Relaxed structures: Cmcm La3TaO7(001) on Fm-3m CsH(110)

2 cells of La3TaO7(001) on 3 of CsH(110), with [010] along [1-1-2]; the film is strained by +2.7% and −2.1% in the plane and +0.5% along its normal. The learned potential PET-MAD placed the film on the substrate, for up to three pairs of terminations. DFT then relaxed up to 6 Å on each side of the interface, with the rest of the substrate held and the rest of the film rigid, and the same atoms of each slab alone.

The interface (27 Cs, 27 H, 30 La, 70 O and 10 Ta atoms), relaxed in r2SCAN+rVV10:
164
Lattice="4.4652 6.3147 0 -8.9303 6.3147 0 0 0 51.2" pbc="T T F"
Cs -4.468 6.313 6.806
Cs -0.002 6.313 6.806
Cs 4.463 6.313 6.806
H 0 3.155 6.996
H -4.465 9.47 6.996
H 0 9.47 6.996
H -6.703 6.315 8.903
H -2.238 6.315 8.903
H 2.228 6.315 8.903
Cs -2.225 3.164 9.035
Cs -6.69 9.479 9.035
Cs -2.225 9.479 9.035
Cs 0 0 11.274
H -4.465 3.157 11.274
H 0 3.157 11.274
Cs -4.465 6.315 11.274
Cs 0 6.315 11.274
H -4.465 9.472 11.274
Cs -2.233 3.157 13.507
Cs 2.233 3.157 13.507
H -6.698 6.315 13.507
H -2.233 6.315 13.507
H 2.233 6.315 13.507
Cs -2.233 9.472 13.507
Cs 0 0 15.739
H -4.465 3.157 15.739
H 0 3.157 15.739
Cs -4.465 6.315 15.739
Cs 0 6.315 15.739
H -4.465 9.472 15.739
Cs -2.233 3.157 17.972
Cs 2.233 3.157 17.972
H -6.698 6.315 17.972
H -2.233 6.315 17.972
H 2.233 6.315 17.972
Cs -2.233 9.472 17.972
Cs -8.871 6.314 20.128
Cs -4.533 6.33 20.145
H -4.601 9.462 20.124
H 0.051 3.107 20.197
H -4.42 3.143 20.431
Cs 0.16 6.184 20.36
Cs -2.512 9.424 22.013
H -2.315 6.278 22.232
Cs -1.883 2.943 22.34
H 2.559 6.23 22.407
H -6.723 6.274 22.408
Cs -6.463 9.453 23.198
Cs -4.415 5.047 24.196
H -0.09 3.773 24.567
H -2.457 10.084 24.769
Cs 0.006 0.144 24.866
Cs -1.291 7.096 24.909
H -4.635 7.759 25.092
O 1.492 6.618 25.977
O -2.482 3.576 26.561
O -6.936 7.983 26.725
O -5.143 5.771 26.835
La -0.313 3.997 26.948
Ta -5.065 7.763 26.937
Ta 1.675 8.011 27.133
O -4.953 9.76 27.064
La -2.644 10.26 27.132
O -0.153 8.652 27.223
O -3.074 7.869 27.34
O -0.847 1.747 27.439
La -3.871 4.77 28.609
O -1.504 5.254 28.747
O -3.721 11.651 28.833
La 2.965 4.76 28.919
O 1.446 7.135 28.881
O -5.312 7.409 28.932
La -7.857 7.635 28.94
O 0.897 3.704 28.955
La -1.272 7.603 29.015
O -1.421 10.02 29.132
O -2.961 3.207 30.537
O -0.745 1.715 30.616
O -5.165 9.615 30.624
O -2.979 8.054 30.657
La -0.607 4.263 30.803
Ta -4.924 7.557 30.841
Ta 1.767 7.565 30.86
La -2.781 10.656 30.889
O -4.456 5.692 30.979
O 2.241 5.687 31.072
O -0.137 7.184 31.142
O -6.835 7.222 31.165
La 0.255 1.144 32.802
O 0.584 3.464 32.803
La -3.825 4.019 32.803
O -1.751 5.122 32.804
La -1.978 7.459 32.802
O -4.665 7.958 32.803
O 2.033 7.958 32.803
O -1.649 9.778 32.803
La -6.058 10.333 32.803
O -3.984 11.437 32.804
O -4.675 5.623 34.508
O 2.023 5.623 34.508
O -6.876 7.233 34.501
O -0.178 7.233 34.501
Ta -4.941 7.585 34.748
Ta 1.756 7.585 34.748
La -0.481 4.43 34.75
La -2.713 10.745 34.75
O -0.776 1.622 35.001
O -2.971 3.234 34.992
O -3.008 7.937 35.001
O -5.203 9.549 34.992
O 0.79 3.743 36.697
La -3.826 4.837 36.697
La 2.871 4.837 36.697
O -1.541 5.401 36.697
O -5.211 7.21 36.697
O 1.487 7.21 36.697
La -7.906 7.719 36.697
La -1.209 7.719 36.697
O -1.443 10.058 36.697
O -3.774 11.716 36.697
O -0.775 1.622 38.391
O -2.971 3.235 38.403
O -3.008 7.937 38.391
O -5.204 9.55 38.403
La -0.48 4.431 38.642
Ta -4.942 7.584 38.641
Ta 1.756 7.584 38.641
La -2.712 10.746 38.642
O -4.677 5.624 38.886
O 2.021 5.624 38.886
O -6.875 7.235 38.894
O -0.178 7.235 38.894
La -3.847 3.992 40.55
La -6.08 10.307 40.55
La 0.236 1.111 40.555
O 0.569 3.449 40.581
O -1.753 5.093 40.579
La -1.997 7.426 40.555
O -4.641 7.995 40.574
O 2.056 7.995 40.574
O -1.663 9.764 40.581
O -3.986 11.408 40.579
O -4.504 5.719 42.218
O 2.194 5.719 42.218
O -6.845 7.375 42.219
O -0.147 7.375 42.219
La -0.619 4.236 42.594
Ta -4.907 7.632 42.564
Ta 1.791 7.632 42.564
La -2.852 10.551 42.594
O -0.724 1.728 42.797
O -2.941 3.294 42.791
O -2.956 8.043 42.797
O -5.174 9.609 42.791
O 0.97 3.59 44.321
La -3.963 4.968 44.323
La 2.735 4.968 44.323
O -1.752 5.513 44.31
La -7.74 7.639 44.321
La -1.042 7.639 44.321
O -1.263 9.904 44.321
O -3.985 11.827 44.31
O -5.248 7.147 44.406
O 1.449 7.147 44.406

The strained slab of Cmcm La3TaO7(001) alone (30 La, 70 O and 10 Ta atoms), relaxed in r2SCAN+rVV10:
110
Lattice="4.4652 6.3147 0 -8.9303 6.3147 0 0 0 32" pbc="T T F"
O -1.727 2.3 7.013
O -3.958 8.614 7.014
O -7.048 6.911 7.194
O -0.352 6.912 7.194
O -4.875 5.545 7.448
O 1.821 5.545 7.448
La -0.461 4.611 7.459
La -2.693 10.926 7.459
Ta -5.218 7.455 7.749
Ta 1.479 7.455 7.749
O -6.226 8.687 8.801
O 0.471 8.687 8.801
O -1.745 5.327 9.244
O -3.978 11.641 9.243
La 0.6 1.373 9.304
La -1.634 7.689 9.304
O 0.454 3.76 9.373
O -1.778 10.075 9.373
La -3.967 4.59 9.498
La 2.73 4.59 9.498
O -4.357 7.09 9.481
O 2.34 7.09 9.481
O -0.675 1.807 11.317
O -2.895 3.236 11.258
O -6.806 7.191 11.326
O -0.108 7.192 11.327
O -2.908 8.123 11.317
O -5.128 9.551 11.259
La -0.619 4.331 11.402
Ta -4.904 7.556 11.379
Ta 1.793 7.556 11.379
La -2.852 10.646 11.402
O -4.565 5.651 11.705
O 2.131 5.65 11.704
La 0.253 1.139 13.361
O 0.582 3.458 13.363
La -3.826 4.013 13.362
O -1.753 5.116 13.363
La -1.98 7.453 13.361
O -4.666 7.952 13.362
O 2.032 7.952 13.362
O -1.65 9.773 13.363
La -6.059 10.328 13.362
O -3.985 11.431 13.363
O -4.676 5.618 15.067
O 2.021 5.618 15.067
O -6.877 7.227 15.06
O -0.179 7.227 15.06
La -0.482 4.424 15.309
Ta -4.943 7.579 15.307
Ta 1.755 7.579 15.307
La -2.715 10.739 15.309
O -0.777 1.616 15.56
O -2.972 3.228 15.551
O -3.01 7.931 15.56
O -5.205 9.543 15.551
O 0.788 3.737 17.256
La -3.828 4.831 17.256
La 2.87 4.831 17.256
O -1.543 5.395 17.256
O -5.212 7.204 17.256
O 1.486 7.204 17.256
La -7.908 7.713 17.256
La -1.21 7.713 17.256
O -1.444 10.052 17.256
O -3.775 11.71 17.256
O -0.777 1.616 18.95
O -2.973 3.23 18.962
O -3.009 7.931 18.95
O -5.205 9.544 18.962
La -0.481 4.426 19.201
Ta -4.943 7.579 19.2
Ta 1.755 7.579 19.2
La -2.714 10.74 19.201
O -4.678 5.619 19.445
O 2.019 5.619 19.445
O -6.877 7.23 19.453
O -0.179 7.23 19.453
La 0.235 1.106 21.114
O 0.568 3.443 21.14
La -3.849 3.987 21.109
O -1.755 5.088 21.138
La -1.998 7.42 21.114
O -4.643 7.989 21.133
O 2.055 7.989 21.133
O -1.665 9.758 21.14
La -6.081 10.301 21.109
O -3.987 11.402 21.138
O -4.505 5.713 22.777
O 2.192 5.713 22.777
O -6.846 7.37 22.778
O -0.149 7.37 22.778
Ta -4.909 7.626 23.123
Ta 1.789 7.626 23.123
La -0.621 4.231 23.152
La -2.853 10.545 23.152
O -0.725 1.722 23.356
O -2.942 3.289 23.35
O -2.958 8.037 23.356
O -5.175 9.604 23.35
O 0.968 3.584 24.88
La -3.965 4.963 24.882
La 2.733 4.963 24.882
O -1.753 5.507 24.869
La -7.742 7.633 24.88
La -1.044 7.633 24.88
O -1.264 9.899 24.88
O -3.986 11.822 24.869
O -5.25 7.141 24.965
O 1.448 7.141 24.965

The interface (27 Cs, 27 H, 30 La, 70 O and 10 Ta atoms), relaxed in r2SCAN+rVV10:
164
Lattice="4.4652 6.3147 0 -8.9303 6.3147 0 0 0 51.2" pbc="T T F"
Cs -4.468 6.313 6.619
Cs -0.002 6.313 6.619
Cs 4.463 6.313 6.619
H 0 3.155 6.809
H -4.465 9.47 6.809
H 0 9.47 6.809
H -6.703 6.315 8.716
H -2.238 6.315 8.716
H 2.228 6.315 8.716
Cs -2.225 3.164 8.848
Cs -6.69 9.479 8.848
Cs -2.225 9.479 8.848
Cs 0 0 11.087
H -4.465 3.157 11.087
H 0 3.157 11.087
Cs -4.465 6.315 11.087
Cs 0 6.315 11.087
H -4.465 9.472 11.087
Cs -2.233 3.157 13.32
Cs 2.233 3.157 13.32
H -6.698 6.315 13.32
H -2.233 6.315 13.32
H 2.233 6.315 13.32
Cs -2.233 9.472 13.32
Cs 0 0 15.552
H -4.465 3.157 15.552
H 0 3.157 15.552
Cs -4.465 6.315 15.552
Cs 0 6.315 15.552
H -4.465 9.472 15.552
Cs -2.233 3.157 17.785
Cs 2.233 3.157 17.785
H -6.698 6.315 17.785
H -2.233 6.315 17.785
H 2.233 6.315 17.785
Cs -2.233 9.472 17.785
Cs 0.013 6.29 19.867
Cs 4.436 6.277 19.94
H 0.113 3.11 19.974
Cs -4.475 6.41 20.042
H -0.084 9.528 20.05
H -4.36 9.51 20.187
H 2.311 6.366 21.918
H -2.332 6.367 21.99
Cs -2.142 3.181 22.072
Cs -2.154 9.413 22.654
Cs -6.465 9.665 23.013
Cs -0.044 6.339 23.662
H -6.019 6.981 24.271
H -0.317 3.674 24.372
H 0.937 8.798 24.548
Cs -0.301 0.638 24.599
H -4.054 10.333 24.574
Cs -3.53 5.536 25.179
O -0.914 6.337 26.659
O 1.806 3.601 26.882
O -5.029 3.68 26.893
La -0.631 4.045 26.924
La -5.862 7.791 26.934
La -3.016 10.426 26.923
O -1.382 1.885 26.956
O -7.678 6.425 27.011
La 0.814 7.835 26.97
O -3.579 8.206 26.98
O -2.657 4.48 28.415
O -4.822 6.099 28.484
O 1.802 6.063 28.507
O -4.872 10.829 28.496
La -0.298 0.693 28.749
Ta -4.645 4.121 28.747
Ta 2.11 4.095 28.748
La -2.501 7.002 28.71
O 0.192 3.783 29.094
O -6.381 8.524 29.11
O 0.168 8.505 29.082
O -2.075 10.258 29.127
O -1.444 1.578 30.721
La -1.676 3.901 30.721
O -4.29 4.49 30.721
O 2.39 4.497 30.727
O -8.033 6.239 30.737
O -1.328 6.222 30.701
La -5.75 6.785 30.729
La 0.945 6.783 30.749
O -3.629 7.871 30.679
La -3.912 10.21 30.737
O 0.153 3.716 32.409
O -6.576 8.421 32.415
O 0.121 8.421 32.415
O -2.079 10.03 32.409
La -0.15 0.912 32.657
Ta -4.61 4.067 32.656
Ta 2.087 4.067 32.656
La -2.382 7.227 32.657
O -2.677 4.419 32.908
O -4.872 6.031 32.899
O 1.825 6.031 32.899
O -4.91 10.734 32.908
O -1.21 1.884 34.605
O -4.88 3.692 34.605
O 1.818 3.692 34.605
La -0.878 4.201 34.604
O -7.81 6.54 34.605
O -1.112 6.54 34.605
La -5.728 7.634 34.605
La 0.97 7.634 34.605
O -3.443 8.198 34.605
La -3.11 10.516 34.604
O -2.677 4.419 36.299
O -4.873 6.033 36.31
O 1.825 6.033 36.31
O -4.909 10.734 36.299
La -0.149 0.914 36.55
Ta -4.611 4.067 36.549
Ta 2.087 4.067 36.549
La -2.381 7.228 36.55
O 0.153 3.718 36.801
O -6.579 8.421 36.793
O 0.119 8.421 36.793
O -2.079 10.033 36.801
O -1.42 1.605 38.498
La -1.647 3.941 38.496
O -4.333 4.44 38.497
O 2.364 4.44 38.497
O -8.016 6.261 38.498
O -1.318 6.261 38.498
La -5.727 6.816 38.497
La 0.971 6.816 38.497
O -3.653 7.919 38.498
La -3.88 10.256 38.496
O 0.129 3.662 40.193
O -6.581 8.402 40.221
O 0.117 8.402 40.221
O -2.103 9.977 40.193
La -0.153 0.909 40.446
Ta -4.627 4.043 40.388
Ta 2.071 4.043 40.388
La -2.385 7.224 40.446
O -2.699 4.404 40.686
O -4.906 6 40.673
O 1.792 6 40.673
O -4.931 10.718 40.686
O -4.927 3.711 42.342
O 1.771 3.711 42.342
O -7.867 6.497 42.44
O -1.169 6.497 42.44
O -1.204 1.785 42.468
La -0.949 4.126 42.498
La -5.757 7.534 42.537
La 0.941 7.534 42.537
O -3.436 8.1 42.468
La -3.182 10.441 42.498
Ta -4.622 4.098 44.149
Ta 2.076 4.098 44.149
O -2.658 4.614 44.087
O -4.692 6.144 44.149
O 2.006 6.143 44.149
O -4.891 10.929 44.087
La -0.299 0.616 44.256
La -2.532 6.93 44.256
O 0.251 4.01 44.573
O -6.493 8.611 44.562
O 0.205 8.611 44.562
O -1.982 10.325 44.573

The strained slab of Cmcm La3TaO7(001) alone (30 La, 70 O and 10 Ta atoms), relaxed in r2SCAN+rVV10:
110
Lattice="4.4652 6.3147 0 -8.9303 6.3147 0 0 0 30.72" pbc="T T F"
O -4.921 3.621 6.523
O 1.777 3.621 6.523
O -1.4 1.993 6.583
La -0.679 4.134 6.619
O -7.63 6.399 6.583
O -0.933 6.399 6.583
La -5.852 7.789 6.618
La 0.846 7.79 6.618
O -3.633 8.308 6.583
La -2.912 10.448 6.619
O -2.616 4.525 8.119
O -4.838 6.095 8.123
O 1.86 6.095 8.123
O -4.849 10.84 8.119
La -0.276 0.72 8.321
La -2.509 7.034 8.321
Ta -4.566 4.122 8.361
Ta 2.132 4.122 8.361
O 0.201 3.868 8.726
O -6.394 8.531 8.725
O 0.304 8.531 8.725
O -2.032 10.182 8.726
O -1.411 1.585 10.331
O -4.294 4.497 10.35
O 2.403 4.497 10.35
O -8.017 6.252 10.33
O -1.319 6.252 10.33
O -3.644 7.9 10.331
La -1.662 3.915 10.366
La -5.734 6.791 10.372
La 0.964 6.791 10.372
La -3.894 10.23 10.366
O 0.166 3.726 12.036
O -6.563 8.431 12.042
O 0.135 8.431 12.042
O -2.066 10.04 12.036
La -0.136 0.922 12.284
Ta -4.597 4.077 12.283
Ta 2.101 4.077 12.283
La -2.369 7.237 12.284
O -2.664 4.429 12.535
O -4.859 6.041 12.526
O 1.839 6.041 12.526
O -4.897 10.744 12.535
O -1.197 1.894 14.231
O -4.867 3.703 14.231
O 1.831 3.703 14.231
La -0.864 4.211 14.231
O -7.796 6.55 14.231
O -1.099 6.55 14.231
La -5.715 7.644 14.232
La 0.983 7.644 14.232
O -3.43 8.208 14.231
La -3.097 10.526 14.231
O -2.664 4.429 15.925
O -4.86 6.043 15.937
O 1.838 6.043 15.937
O -4.896 10.744 15.925
La -0.136 0.924 16.177
Ta -4.597 4.077 16.175
Ta 2.1 4.077 16.175
La -2.368 7.239 16.177
O 0.167 3.728 16.428
O -6.565 8.431 16.42
O 0.132 8.431 16.42
O -2.066 10.043 16.428
O -1.407 1.615 18.125
La -1.634 3.951 18.123
O -4.32 4.45 18.124
O 2.377 4.45 18.124
O -8.003 6.271 18.124
O -1.305 6.271 18.124
La -5.713 6.826 18.124
La 0.984 6.826 18.124
O -3.64 7.929 18.125
La -3.866 10.266 18.123
O 0.143 3.672 19.819
O -6.568 8.412 19.848
O 0.13 8.412 19.848
O -2.09 9.987 19.819
Ta -4.614 4.053 20.015
Ta 2.084 4.053 20.015
La -0.14 0.919 20.072
La -2.372 7.234 20.072
O -2.686 4.414 20.313
O -4.893 6.011 20.299
O 1.805 6.011 20.299
O -4.918 10.728 20.313
O -4.913 3.721 21.969
O 1.784 3.721 21.969
O -1.19 1.795 22.095
La -0.936 4.136 22.125
O -7.854 6.507 22.067
O -1.156 6.507 22.067
O -3.423 8.11 22.095
La -3.169 10.451 22.125
La -5.744 7.544 22.163
La 0.954 7.544 22.163
O -2.645 4.625 23.714
O -4.878 10.939 23.714
Ta -4.609 4.108 23.776
Ta 2.089 4.108 23.776
O -4.678 6.154 23.776
O 2.019 6.154 23.776
La -0.286 0.626 23.883
La -2.519 6.94 23.883
O 0.264 4.02 24.2
O -6.48 8.621 24.188
O 0.218 8.621 24.188
O -1.968 10.335 24.2
